Relaxed structures from a DFT study of Ti at the Σ3 (111)[1-10] symmetric tilt grain boundary (coherent twin) in fcc Rh

They can include metastable forms and reference structures, such as a clean host or a free molecule. Learned potentials proposed many of the starting structures, and made any amorphous part.

A bicrystal and its third vector (Rh143Ti), relaxed in r2SCAN:
144
Lattice="8.0623 4.6548 0 -8.0623 4.6548 0 0.0001 0 26.3301" pbc="T T T"
Rh -0.677 1.16 0.001
Rh 2.012 1.161 0.001
Rh -4.708 3.489 0.001
Rh -2.02 3.49 0
Rh 0.668 3.489 0.001
Rh 3.356 3.488 0
Rh -3.363 5.816 -0.001
Rh -0.677 5.816 -0.001
Rh 2.011 5.816 0.001
Rh 4.699 5.815 0.001
Rh -2.019 8.142 -0.001
Rh 0.666 8.143 0
Rh 0.668 0.386 2.198
Rh -3.363 2.712 2.198
Rh -0.676 2.712 2.198
Rh 2.011 2.713 2.198
Rh -4.71 5.038 2.203
Rh -2.02 5.041 2.2
Rh 0.671 5.038 2.203
Rh 3.355 5.04 2.198
Rh 6.043 5.043 2.203
Rh -3.363 7.367 2.2
Rh -0.677 7.367 2.2
Rh 2.012 7.368 2.198
Rh -2.02 1.938 4.388
Rh 0.668 1.937 4.386
Rh -6.052 4.264 4.388
Rh -3.364 4.265 4.382
Rh -0.676 4.265 4.382
Rh 2.012 4.263 4.388
Rh 4.7 4.264 4.382
Rh 7.386 4.264 4.382
Rh -4.707 6.591 4.382
Rh -2.02 6.591 4.39
Rh 0.667 6.591 4.382
Rh 3.355 6.591 4.386
Rh -0.675 1.155 6.585
Rh 2.016 1.164 6.585
Rh -4.702 3.49 6.585
Rh -2.02 3.474 6.562
Rh 0.663 3.49 6.585
Rh 3.343 3.495 6.562
Rh -3.361 5.817 6.585
Rh -0.678 5.817 6.585
Rh 2.007 5.819 6.585
Rh 4.698 5.81 6.585
Rh -2.02 8.14 6.585
Rh 0.68 8.15 6.562
Rh -3.361 2.712 8.782
Rh -0.678 2.712 8.782
Rh 2.013 2.714 8.782
Rh -7.393 5.038 8.782
Rh -4.704 5.041 8.785
Rh -2.02 5.048 8.786
Rh 0.665 5.041 8.785
Rh 3.354 5.038 8.782
Rh 6.043 5.036 8.785
Rh -3.356 7.363 8.786
Rh -0.683 7.363 8.787
Rh 2.011 7.369 8.782
Rh -2.02 1.936 10.967
Rh 0.668 1.937 10.968
Rh 4.71 4.244 10.967
Rh -6.051 4.264 10.967
Rh -3.351 4.284 10.967
Rh -0.688 4.284 10.967
Rh 2.012 4.264 10.967
Rh -4.684 6.592 10.967
Ti -2.02 6.591 11.003
Rh 0.645 6.592 10.967
Rh 3.355 6.591 10.968
Rh -0.687 8.899 10.967
Rh -0.676 1.161 13.164
Rh 2.011 1.161 13.164
Rh -4.707 3.488 13.164
Rh -2.019 3.489 13.163
Rh 0.668 3.488 13.164
Rh 3.357 3.487 13.163
Rh 6.043 3.499 13.161
Rh -3.373 5.81 13.161
Rh -0.666 5.81 13.161
Rh 2.012 5.815 13.164
Rh 4.699 5.816 13.164
Rh 0.667 8.142 13.163
Rh -2.019 1.934 15.367
Rh 0.668 1.937 15.367
Rh 3.354 1.942 15.37
Rh -6.048 4.265 15.367
Rh -3.359 4.26 15.37
Rh -0.68 4.26 15.37
Rh 2.009 4.265 15.367
Rh 4.694 4.263 15.37
Rh -2.019 6.591 15.355
Rh 0.669 6.597 15.37
Rh 3.355 6.591 15.367
Rh -0.671 8.917 15.37
Rh -3.363 2.711 17.554
Rh -0.676 2.711 17.554
Rh 2.011 2.713 17.554
Rh -7.393 5.04 17.554
Rh -4.705 5.041 17.554
Rh -2.019 5.041 17.551
Rh 0.666 5.041 17.554
Rh 3.354 5.04 17.554
Rh 6.043 5.038 17.554
Rh -3.362 7.367 17.551
Rh -0.677 7.367 17.551
Rh 2.013 7.368 17.554
Rh -0.676 1.161 19.748
Rh 2.011 1.161 19.748
Rh -4.707 3.488 19.748
Rh -2.019 3.488 19.749
Rh 0.668 3.488 19.748
Rh 3.355 3.488 19.749
Rh 6.043 3.488 19.749
Rh -3.363 5.816 19.749
Rh -0.676 5.816 19.749
Rh 2.012 5.815 19.748
Rh 4.699 5.816 19.748
Rh 0.668 8.143 19.749
Rh -2.02 1.937 21.945
Rh 0.668 1.937 21.944
Rh 3.356 1.937 21.945
Rh -6.051 4.264 21.945
Rh -3.363 4.264 21.945
Rh -0.676 4.264 21.945
Rh 2.012 4.264 21.945
Rh 4.699 4.264 21.945
Rh -2.02 6.592 21.944
Rh 0.667 6.592 21.945
Rh 3.355 6.592 21.944
Rh -0.676 8.918 21.945
Rh 0.668 0.386 24.131
Rh -3.364 2.713 24.131
Rh -0.675 2.713 24.131
Rh 2.011 2.712 24.131
Rh -4.707 5.04 24.131
Rh -2.02 5.041 24.131
Rh 0.668 5.04 24.131
Rh 3.356 5.04 24.131
Rh 6.043 5.04 24.131
Rh -3.363 7.367 24.131
Rh -0.676 7.367 24.131
Rh 2.012 7.367 24.131

A bicrystal and its third vector (Rh59Ti), relaxed in r2SCAN:
60
Lattice="4.0312 2.3274 -0.0001 -5.3749 4.6548 -0.0001 -0.0001 -0.0008 26.3426" pbc="T T T"
Rh -0.669 1.166 0.002
Rh -2.014 3.494 0
Rh 0.674 3.493 0
Rh -0.67 5.822 0.002
Rh 0.671 0.389 2.203
Rh -0.67 2.717 2.197
Rh 2.017 2.718 2.202
Rh -2.013 5.045 2.202
Rh 0.673 5.045 2.197
Rh -2.015 1.943 4.385
Rh 0.672 1.94 4.382
Rh 3.358 1.94 4.394
Rh -3.36 4.269 4.382
Rh -0.669 4.267 4.385
Rh -0.667 1.163 6.588
Rh 2.028 1.171 6.573
Rh -2.019 3.477 6.569
Rh 0.657 3.496 6.569
Rh -0.671 5.824 6.588
Rh 0.668 0.386 8.799
Rh -0.671 2.711 8.785
Rh 2.021 2.716 8.799
Rh -2.014 5.047 8.8
Rh 0.668 5.046 8.786
Rh -2.027 1.95 10.974
Rh 0.683 1.918 10.971
Ti 3.356 1.938 11.01
Rh -3.373 4.287 10.972
Rh -0.669 4.252 10.974
Rh -0.68 1.173 13.158
Rh 1.998 1.154 13.16
Rh -2.022 3.493 13.173
Rh 0.67 3.485 13.173
Rh -0.667 5.807 13.158
Rh -2.024 1.936 15.382
Rh 0.675 1.941 15.383
Rh 3.36 1.939 15.36
Rh -3.356 4.269 15.383
Rh -0.679 4.261 15.381
Rh 0.67 0.387 17.561
Rh -0.675 2.714 17.566
Rh 2.016 2.713 17.563
Rh -2.017 5.044 17.563
Rh 0.669 5.04 17.566
Rh -0.673 1.163 19.758
Rh 2.014 1.162 19.759
Rh -2.017 3.49 19.759
Rh 0.671 3.49 19.759
Rh -0.673 5.817 19.758
Rh -2.015 1.938 21.956
Rh 0.672 1.94 21.956
Rh 3.359 1.939 21.956
Rh -3.359 4.267 21.956
Rh -0.672 4.268 21.955
Rh 0.672 0.388 24.143
Rh -0.67 2.716 24.141
Rh 2.017 2.716 24.143
Rh -2.014 5.043 24.143
Rh 0.674 5.043 24.141
Rh 2.017 1.165 26.339

A bicrystal and its third vector (Rh35Ti), relaxed in r2SCAN:
36
Lattice="4.0312 2.3274 0.0002 -4.0312 2.3274 -0.0002 0.0013 0.0001 26.3405" pbc="T T T"
Rh -0.675 1.162 0.001
Rh 2.012 1.164 0.001
Rh 0.67 3.49 0
Rh -3.356 2.712 2.2
Rh -0.679 2.712 2.2
Rh 2.013 2.721 2.201
Rh -2.017 1.94 4.403
Rh 0.67 1.94 4.374
Rh 3.358 1.94 4.374
Rh -0.678 1.167 6.574
Rh -2.017 3.488 6.574
Rh 0.675 3.495 6.574
Rh -3.357 2.714 8.8
Rh -0.677 2.714 8.8
Rh 2.014 2.72 8.8
Ti -2.018 1.939 11.019
Rh 0.67 1.939 10.969
Rh 3.357 1.94 10.969
Rh -0.661 1.155 13.158
Rh 2.013 1.18 13.158
Rh 0.655 3.482 13.158
Rh -2.018 1.94 15.36
Rh 0.67 1.939 15.384
Rh 3.357 1.94 15.384
Rh 0.672 0.388 17.564
Rh -0.675 2.715 17.564
Rh 2.014 2.718 17.564
Rh -0.674 1.165 19.758
Rh 2.015 1.164 19.758
Rh 0.671 3.493 19.758
Rh -2.016 1.941 21.953
Rh 0.671 1.941 21.955
Rh 3.359 1.94 21.955
Rh 0.671 0.388 24.141
Rh -0.673 2.716 24.141
Rh 2.015 2.716 24.14
